Relaxed structures from a DFT study of SiMe3(NHSiMe3) adsorbed on bare Cu(111)

They can include metastable forms and reference structures, such as a clean host or a free molecule. Learned potentials proposed many of the starting structures, and made any amorphous part.

A slab (C6Cu108H19NSi2), relaxed in r2SCAN+rVV10 with the first 54 atoms held:
136
Lattice="13.0813 0 0 -6.5407 11.3288 0 0 0 30" pbc="T T F"
Cu 2.907 0 5
Cu 7.267 0 5
Cu 11.628 0 5
Cu 0.727 1.259 5
Cu 5.087 1.259 5
Cu 9.448 1.259 5
Cu -1.454 2.518 5
Cu 2.907 2.518 5
Cu 7.267 2.518 5
Cu 0.727 3.776 5
Cu 5.087 3.776 5
Cu 9.448 3.776 5
Cu -1.454 5.035 5
Cu 2.907 5.035 5
Cu 7.267 5.035 5
Cu -3.634 6.294 5
Cu 0.727 6.294 5
Cu 5.087 6.294 5
Cu -1.454 7.553 5
Cu 2.907 7.553 5
Cu 7.267 7.553 5
Cu -3.634 8.811 5
Cu 0.727 8.811 5
Cu 5.087 8.811 5
Cu -5.814 10.07 5
Cu -1.454 10.07 5
Cu 2.907 10.07 5
Cu 1.454 0 7.056
Cu 5.814 0 7.056
Cu 10.174 0 7.056
Cu -0.727 1.259 7.056
Cu 3.634 1.259 7.056
Cu 7.994 1.259 7.056
Cu 1.454 2.518 7.056
Cu 5.814 2.518 7.056
Cu 10.174 2.518 7.056
Cu -0.727 3.776 7.056
Cu 3.634 3.776 7.056
Cu 7.994 3.776 7.056
Cu -2.907 5.035 7.056
Cu 1.454 5.035 7.056
Cu 5.814 5.035 7.056
Cu -0.727 6.294 7.056
Cu 3.634 6.294 7.056
Cu 7.994 6.294 7.056
Cu -2.907 7.553 7.056
Cu 1.454 7.553 7.056
Cu 5.814 7.553 7.056
Cu -5.087 8.811 7.056
Cu -0.727 8.811 7.056
Cu 3.634 8.811 7.056
Cu -2.907 10.07 7.056
Cu 1.454 10.07 7.056
Cu 5.814 10.07 7.056
Cu 2.174 1.245 9.1
Cu 6.533 1.243 9.098
Cu 10.894 1.245 9.099
Cu -0.007 2.505 9.104
Cu 4.356 2.504 9.098
Cu 8.713 2.504 9.102
Cu 2.174 3.764 9.101
Cu 6.533 3.764 9.098
Cu 10.894 3.763 9.105
Cu -0.006 5.023 9.099
Cu 4.354 5.022 9.1
Cu 8.713 5.023 9.102
Cu -2.189 6.282 9.099
Cu 2.173 6.281 9.1
Cu 6.531 6.282 9.098
Cu -0.008 7.54 9.099
Cu 4.352 7.538 9.101
Cu 8.712 7.541 9.099
Cu -2.188 8.798 9.1
Cu 2.172 8.796 9.1
Cu 6.53 8.797 9.098
Cu -4.369 10.057 9.1
Cu -0.008 10.054 9.1
Cu 4.351 10.054 9.097
Cu -2.186 11.315 9.099
Cu 2.171 11.312 9.098
Cu 6.533 11.314 9.098
Cu 0.716 1.234 11.131
Cu 5.075 1.238 11.139
Cu 9.436 1.232 11.13
Cu 2.9 2.499 11.133
Cu 7.249 2.496 11.13
Cu 11.615 2.491 11.146
Cu 0.717 3.759 11.138
Cu 5.075 3.757 11.14
Cu 9.434 3.758 11.139
Cu -1.463 5.02 11.132
Cu 2.898 5.017 11.138
Cu 7.249 5.018 11.134
Cu 0.717 6.278 11.138
Cu 5.074 6.275 11.141
Cu 9.436 6.28 11.135
Cu -1.464 7.534 11.14
Cu 2.896 7.533 11.141
Cu 7.254 7.532 11.139
Cu -3.645 8.791 11.14
Cu 0.716 8.791 11.14
Cu 5.075 8.79 11.141
Cu -1.464 10.049 11.141
Cu 2.896 10.045 11.139
Cu 7.254 10.044 11.134
Cu -3.64 11.305 11.134
Cu 0.713 11.306 11.137
Cu 5.073 11.303 11.131
H 9.312 3.696 13.346
H 0.981 0.808 13.409
H 0.318 3.89 13.538
H 8.748 0.701 13.636
H 11.422 1.078 13.955
C 9.386 3.847 14.435
C 1.126 0.871 14.498
C 0.423 3.844 14.631
H 10.132 4.63 14.598
C 8.642 0.911 14.708
H 2.175 1.131 14.662
N 11.439 1.697 14.761
H 8.415 4.221 14.771
H 7.608 1.229 14.868
H 1.454 4.114 14.875
H -5.588 11.198 14.899
H -0.233 4.615 15.045
Si -0.033 2.133 15.244
Si 9.859 2.223 15.245
H 2.257 11.298 15.24
C 0.152 2.106 17.104
C 9.784 2.471 17.095
H 1.201 2.265 17.367
H 8.748 2.657 17.393
H 10.371 3.333 17.419
H -0.155 1.144 17.519
H 10.14 1.595 17.64
H -0.429 2.886 17.598

A slab (C6Cu108H19NSi2), relaxed in r2SCAN+rVV10 with the first 54 atoms held:
136
Lattice="13.0813 0 0 -6.5407 11.3288 0 0 0 30" pbc="T T F"
Cu 2.907 0 5
Cu 7.267 0 5
Cu 11.628 0 5
Cu 0.727 1.259 5
Cu 5.087 1.259 5
Cu 9.448 1.259 5
Cu -1.454 2.518 5
Cu 2.907 2.518 5
Cu 7.267 2.518 5
Cu 0.727 3.776 5
Cu 5.087 3.776 5
Cu 9.448 3.776 5
Cu -1.454 5.035 5
Cu 2.907 5.035 5
Cu 7.267 5.035 5
Cu -3.634 6.294 5
Cu 0.727 6.294 5
Cu 5.087 6.294 5
Cu -1.454 7.553 5
Cu 2.907 7.553 5
Cu 7.267 7.553 5
Cu -3.634 8.811 5
Cu 0.727 8.811 5
Cu 5.087 8.811 5
Cu -5.814 10.07 5
Cu -1.454 10.07 5
Cu 2.907 10.07 5
Cu 1.454 0 7.056
Cu 5.814 0 7.056
Cu 10.174 0 7.056
Cu -0.727 1.259 7.056
Cu 3.634 1.259 7.056
Cu 7.994 1.259 7.056
Cu 1.454 2.518 7.056
Cu 5.814 2.518 7.056
Cu 10.174 2.518 7.056
Cu -0.727 3.776 7.056
Cu 3.634 3.776 7.056
Cu 7.994 3.776 7.056
Cu -2.907 5.035 7.056
Cu 1.454 5.035 7.056
Cu 5.814 5.035 7.056
Cu -0.727 6.294 7.056
Cu 3.634 6.294 7.056
Cu 7.994 6.294 7.056
Cu -2.907 7.553 7.056
Cu 1.454 7.553 7.056
Cu 5.814 7.553 7.056
Cu -5.087 8.811 7.056
Cu -0.727 8.811 7.056
Cu 3.634 8.811 7.056
Cu -2.907 10.07 7.056
Cu 1.454 10.07 7.056
Cu 5.814 10.07 7.056
Cu 2.175 1.248 9.097
Cu 6.534 1.245 9.101
Cu 10.893 1.245 9.101
Cu -0.008 2.505 9.1
Cu 4.355 2.505 9.1
Cu 8.712 2.502 9.098
Cu 2.176 3.764 9.098
Cu 6.533 3.761 9.1
Cu 10.893 3.763 9.103
Cu -0.01 5.023 9.103
Cu 4.355 5.021 9.1
Cu 8.711 5.02 9.096
Cu -2.188 6.281 9.104
Cu 2.175 6.28 9.099
Cu 6.534 6.28 9.101
Cu -0.006 7.54 9.102
Cu 4.354 7.538 9.1
Cu 8.712 7.539 9.099
Cu -2.187 8.799 9.101
Cu 2.176 8.797 9.098
Cu 6.533 8.798 9.1
Cu -4.369 10.06 9.097
Cu -0.006 10.057 9.1
Cu 4.351 10.054 9.097
Cu -2.188 11.318 9.098
Cu 2.172 11.314 9.099
Cu 6.532 11.316 9.098
Cu 0.722 1.234 11.127
Cu 5.077 1.241 11.14
Cu 9.432 1.238 11.138
Cu 2.898 2.497 11.138
Cu 7.256 2.497 11.142
Cu 11.613 2.495 11.136
Cu 0.722 3.76 11.129
Cu 5.077 3.756 11.14
Cu 9.431 3.754 11.136
Cu 2.9 5.015 11.141
Cu 7.253 5.012 11.139
Cu 0.722 6.273 11.136
Cu 5.076 6.273 11.14
Cu 9.43 6.27 11.13
Cu -1.463 7.535 11.136
Cu 2.897 7.533 11.14
Cu 7.252 7.533 11.138
Cu -3.651 8.796 11.128
Cu 0.723 8.796 11.134
Cu 5.075 8.79 11.14
Cu 7.255 10.049 11.139
Cu -1.463 10.059 11.132
Cu 2.897 10.05 11.14
Cu -3.644 11.31 11.139
Cu 0.717 11.31 11.141
Cu 5.074 11.302 11.132
Cu -1.467 5.013 11.152
H -0.685 2.377 13.291
H -1.653 7.737 13.28
H 8.696 6.483 13.67
H 1.043 4.774 13.934
H 10.472 4.432 14.039
H 11.17 1.753 14.407
C -0.908 2.183 14.352
H -0.325 7.508 14.422
C -1.393 7.728 14.352
H -0.194 1.428 14.69
C 8.845 6.717 14.733
H -1.563 8.743 14.722
N -2.019 4.833 14.759
H 8.538 7.756 14.875
C 0.919 4.55 14.999
Si -2.454 6.447 15.218
Si -0.756 3.779 15.314
H 1.735 3.887 15.299
H 8.166 6.078 15.303
H 1.041 5.489 15.547
C -0.912 3.395 17.138
C -2.216 6.684 17.057
H -1.163 6.613 17.343
H -2.561 7.679 17.349
H -0.156 2.663 17.432
H 11.188 2.973 17.368
H -2.774 5.947 17.639
H -0.774 4.278 17.764

The free adsorbate (C6H19NSi2), relaxed in r2SCAN+rVV10:
28
C6H19NSi2
Si -1.548 0.342 -0.009
C -1.833 -1.488 -0.276
H -1.157 -2.099 0.328
H -2.853 -1.765 0.003
H -1.683 -1.764 -1.322
C -1.907 0.737 1.785
H -1.249 0.178 2.454
H -2.938 0.488 2.049
H -1.757 1.8 1.99
C -2.695 1.339 -1.097
H -2.549 1.101 -2.153
H -2.528 2.412 -0.969
H -3.741 1.142 -0.852
C 2.952 1.178 -0.405
Si 1.578 -0.063 -0.156
C 1.609 -0.722 1.595
C 1.827 -1.499 -1.331
N 0.077 0.751 -0.447
H 2.937 1.588 -1.418
H 3.931 0.716 -0.257
H 2.868 2.011 0.296
H 1.519 0.086 2.324
H 0.795 -1.427 1.781
H 2.545 -1.251 1.792
H 2.782 -2 -1.151
H 1.818 -1.161 -2.37
H 1.037 -2.244 -1.221
H 0.164 1.613 -0.966

A slab (C6Cu108H19NSi2), relaxed in rev-vdW-DF2 with the first 54 atoms held:
136
Lattice="13.2553 0 0 -6.6277 11.4794 0 0 0 30.399" pbc="T T F"
Cu 2.946 0 5.066
Cu 7.364 0 5.066
Cu 11.783 0 5.066
Cu 0.737 1.276 5.066
Cu 5.155 1.276 5.066
Cu 9.574 1.276 5.066
Cu -1.473 2.551 5.066
Cu 2.946 2.551 5.066
Cu 7.364 2.551 5.066
Cu 0.737 3.826 5.066
Cu 5.155 3.826 5.066
Cu 9.574 3.826 5.066
Cu -1.473 5.102 5.066
Cu 2.946 5.102 5.066
Cu 7.364 5.102 5.066
Cu -3.682 6.378 5.066
Cu 0.737 6.378 5.066
Cu 5.155 6.378 5.066
Cu -1.473 7.654 5.066
Cu 2.946 7.654 5.066
Cu 7.364 7.654 5.066
Cu -3.682 8.928 5.066
Cu 0.737 8.928 5.066
Cu 5.155 8.928 5.066
Cu -5.891 10.204 5.066
Cu -1.473 10.204 5.066
Cu 2.946 10.204 5.066
Cu 1.473 0 7.15
Cu 5.891 0 7.15
Cu 10.309 0 7.15
Cu -0.737 1.276 7.15
Cu 3.682 1.276 7.15
Cu 8.1 1.276 7.15
Cu 1.473 2.551 7.15
Cu 5.891 2.551 7.15
Cu 10.309 2.551 7.15
Cu -0.737 3.826 7.15
Cu 3.682 3.826 7.15
Cu 8.1 3.826 7.15
Cu -2.946 5.102 7.15
Cu 1.473 5.102 7.15
Cu 5.891 5.102 7.15
Cu -0.737 6.378 7.15
Cu 3.682 6.378 7.15
Cu 8.1 6.378 7.15
Cu -2.946 7.654 7.15
Cu 1.473 7.654 7.15
Cu 5.891 7.654 7.15
Cu -5.155 8.928 7.15
Cu -0.737 8.928 7.15
Cu 3.682 8.928 7.15
Cu -2.946 10.204 7.15
Cu 1.473 10.204 7.15
Cu 5.891 10.204 7.15
Cu 2.2 1.258 9.218
Cu 6.618 1.258 9.218
Cu 11.036 1.259 9.218
Cu -0.011 2.535 9.218
Cu 4.408 2.535 9.217
Cu 8.828 2.534 9.218
Cu 2.199 3.811 9.218
Cu 6.617 3.809 9.22
Cu 11.035 3.81 9.219
Cu -0.011 5.085 9.219
Cu 4.407 5.085 9.219
Cu 8.826 5.084 9.219
Cu -2.22 6.359 9.218
Cu 2.199 6.36 9.22
Cu 6.616 6.358 9.218
Cu -0.01 7.635 9.22
Cu 4.407 7.633 9.219
Cu 8.825 7.633 9.218
Cu -2.218 8.91 9.219
Cu 2.2 8.91 9.219
Cu 6.617 8.909 9.218
Cu -4.427 10.187 9.221
Cu -0.009 10.185 9.219
Cu 4.408 10.185 9.217
Cu -2.22 11.461 9.221
Cu 2.201 11.462 9.218
Cu 6.617 11.462 9.219
Cu 9.557 1.248 11.289
Cu 0.721 1.251 11.281
Cu 5.139 1.252 11.279
Cu 2.928 2.526 11.286
Cu 7.351 2.525 11.285
Cu 11.765 2.526 11.284
Cu 0.722 3.801 11.288
Cu 5.138 3.802 11.286
Cu 9.557 3.8 11.29
Cu -1.489 5.074 11.289
Cu 2.93 5.075 11.291
Cu 7.348 5.074 11.29
Cu 0.721 6.35 11.29
Cu 5.138 6.35 11.29
Cu 9.558 6.349 11.289
Cu -1.488 7.622 11.286
Cu 2.93 7.625 11.29
Cu 7.347 7.621 11.285
Cu -3.697 8.898 11.28
Cu 0.724 8.899 11.287
Cu 5.136 8.9 11.285
Cu -1.487 10.176 11.285
Cu 2.93 10.176 11.29
Cu 7.347 10.175 11.281
Cu -3.699 11.457 11.295
Cu 0.724 11.452 11.283
Cu 5.136 11.451 11.281
H 5.361 1.753 13.745
H 7.642 9.721 13.708
H -1.684 10.114 13.7
H 0.004 1.218 13.755
H 2.706 1.244 14.249
C 5.489 1.65 14.839
C 7.587 9.695 14.813
C -1.612 10.097 14.804
C -0.093 1.101 14.851
N 2.773 0.601 15.043
H 12.15 0.714 15.043
H 6.559 1.462 15.022
H 6.603 9.283 15.087
H -0.563 9.886 15.066
H -4.896 8.987 15.156
H -2.227 9.251 15.154
H -0.016 2.105 15.297
H 5.228 2.62 15.293
Si 4.42 0.259 15.511
Si -5.401 11.422 15.517
C 4.588 0.177 17.38
C -5.545 11.308 17.387
H 5.652 0.088 17.65
H 6.683 11.017 17.658
H -4.869 10.552 17.813
H -2.559 10.787 17.808
H 1.302 0.792 17.87
H 4.19 1.082 17.862

A slab (C6Cu108H19NSi2), relaxed in vdW-DF2 with the first 54 atoms held:
136
Lattice="13.7917 0 0 -6.8958 11.9439 0 0 0 31.629" pbc="T T F"
Cu 3.065 0 5.271
Cu 7.662 0 5.271
Cu 12.259 0 5.271
Cu 0.766 1.327 5.271
Cu 5.363 1.327 5.271
Cu 9.961 1.327 5.271
Cu -1.533 2.655 5.271
Cu 3.065 2.655 5.271
Cu 7.662 2.655 5.271
Cu 0.767 3.981 5.271
Cu 5.363 3.981 5.271
Cu 9.961 3.981 5.271
Cu -1.533 5.308 5.271
Cu 3.065 5.308 5.271
Cu 7.662 5.308 5.271
Cu -3.831 6.636 5.271
Cu 0.766 6.636 5.271
Cu 5.363 6.636 5.271
Cu -1.533 7.963 5.271
Cu 3.065 7.963 5.271
Cu 7.662 7.963 5.271
Cu -3.831 9.289 5.271
Cu 0.767 9.289 5.271
Cu 5.363 9.289 5.271
Cu -6.13 10.617 5.271
Cu -1.533 10.617 5.271
Cu 3.065 10.617 5.271
Cu 1.533 0 7.439
Cu 6.13 0 7.439
Cu 10.726 0 7.439
Cu -0.766 1.327 7.439
Cu 3.831 1.327 7.439
Cu 8.428 1.327 7.439
Cu 1.533 2.655 7.439
Cu 6.13 2.655 7.439
Cu 10.726 2.655 7.439
Cu -0.766 3.981 7.439
Cu 3.831 3.981 7.439
Cu 8.428 3.981 7.439
Cu -3.065 5.308 7.439
Cu 1.533 5.308 7.439
Cu 6.13 5.308 7.439
Cu -0.767 6.636 7.439
Cu 3.831 6.636 7.439
Cu 8.428 6.636 7.439
Cu -3.065 7.963 7.439
Cu 1.533 7.963 7.439
Cu 6.13 7.963 7.439
Cu -5.363 9.289 7.439
Cu -0.767 9.289 7.439
Cu 3.831 9.289 7.439
Cu -3.065 10.617 7.439
Cu 1.533 10.617 7.439
Cu 6.13 10.617 7.439
Cu 2.283 1.302 9.585
Cu 6.882 1.3 9.587
Cu 11.476 1.3 9.588
Cu -0.017 2.63 9.586
Cu 4.581 2.63 9.586
Cu 9.18 2.627 9.589
Cu 2.282 3.957 9.588
Cu 6.88 3.955 9.589
Cu 11.475 3.956 9.589
Cu -0.017 5.284 9.589
Cu 4.58 5.283 9.589
Cu 9.177 5.281 9.59
Cu -2.316 6.608 9.589
Cu 2.282 6.609 9.591
Cu 6.878 6.607 9.589
Cu -0.016 7.936 9.59
Cu 4.581 7.935 9.59
Cu 9.177 7.934 9.588
Cu -2.314 9.261 9.588
Cu 2.283 9.262 9.59
Cu 6.879 9.261 9.589
Cu -4.613 10.59 9.589
Cu -0.015 10.589 9.588
Cu 4.58 10.588 9.588
Cu -2.315 11.916 9.587
Cu 2.285 11.916 9.588
Cu 6.879 11.917 9.587
Cu 0.742 1.291 11.734
Cu 5.339 1.29 11.735
Cu 3.04 2.616 11.747
Cu 7.641 2.615 11.744
Cu 12.231 2.616 11.743
Cu 0.743 3.944 11.746
Cu 5.338 3.944 11.746
Cu -1.557 5.268 11.75
Cu -1.556 7.92 11.748
Cu 7.637 7.92 11.748
Cu -3.856 9.247 11.741
Cu 0.743 9.249 11.749
Cu 5.338 9.249 11.749
Cu -1.557 10.576 11.743
Cu 7.637 10.576 11.743
Cu -3.856 11.91 11.748
Cu 0.744 11.903 11.744
Cu 5.336 11.902 11.743
Cu 9.936 1.286 11.751
Cu 9.936 3.942 11.751
Cu 3.04 5.268 11.753
Cu 7.637 5.268 11.751
Cu 0.742 6.595 11.751
Cu 5.339 6.595 11.751
Cu 9.936 6.595 11.75
Cu 3.041 7.922 11.751
Cu 3.041 10.576 11.752
H 0.302 1.692 14.416
H 5.722 1.739 14.433
H -1.931 10.594 14.432
H -5.801 10.553 14.451
H 3.009 1.56 15.013
C 0.173 1.597 15.501
C 5.845 1.637 15.518
C -5.873 10.565 15.545
C -1.862 10.594 15.526
H 6.882 1.34 15.699
H 12.93 1.285 15.676
N 3.013 0.886 15.775
H 6.91 10.235 15.816
H -0.849 10.274 15.794
H 0.304 2.592 15.937
H -5.166 9.819 15.925
H -2.559 9.835 15.895
H 5.695 2.626 15.961
Si 1.399 0.352 16.226
Si 4.633 0.368 16.225
C 1.209 0.29 18.109
C 4.815 0.287 18.108
H 0.172 0.058 18.372
H 5.854 0.068 18.373
H -2.701 11.446 18.548
H 1.468 1.247 18.568
H 4.539 1.234 18.578
H -5.058 11.463 18.562
